Relaxed surfaces of TeLi2 (P63/mmc)

Miller indices refer to the conventional cell with roughly a = 4.5 Å, c = 8.1 Å. A slab's termination, or an adsorbate's site, needn't be the most stable one. Unless it was free, the lattice is the bulk crystal's, which may come from another functional.

A (10-13) slab (20 Li and 10 Te atoms), relaxed in r2SCAN+D4 with the first 16 atoms held:
30
Lattice="4.4453 0 0 2.2226 14.0612 0 0 0 26.9363" pbc="T T F"
Te 4.445 12.223 11.089
Li 4.445 2.895 11.156
Li 2.223 13.993 11.388
Te 2.223 4.665 11.455
Li 4.445 9.399 11.522
Li 4.445 4.327 13.218
Te 2.223 9.061 13.285
Li 4.445 13.794 13.352
Li 4.445 10.831 13.584
Te 4.445 1.503 13.651
Li 2.223 6.237 13.718
Li 2.223 1.165 15.414
Te 4.445 5.899 15.481
Li 2.223 10.632 15.548
Li 2.223 7.669 15.78
Te 4.445 12.402 15.847
Li 2.223 8.548 7.81
Te 4.445 1.462 8.914
Li 2.223 0.002 9.063
Te 4.445 8.363 9.101
Li 2.223 3.051 9.217
Li 2.223 7.165 10.511
Li 2.223 10.738 10.64
Li 2.223 13.888 16.296
Li 4.445 3.399 16.425
Li 4.445 7.513 17.719
Te 2.223 2.201 17.835
Li 4.445 10.562 17.873
Te 2.223 9.102 18.022
Li 4.445 2.016 19.126
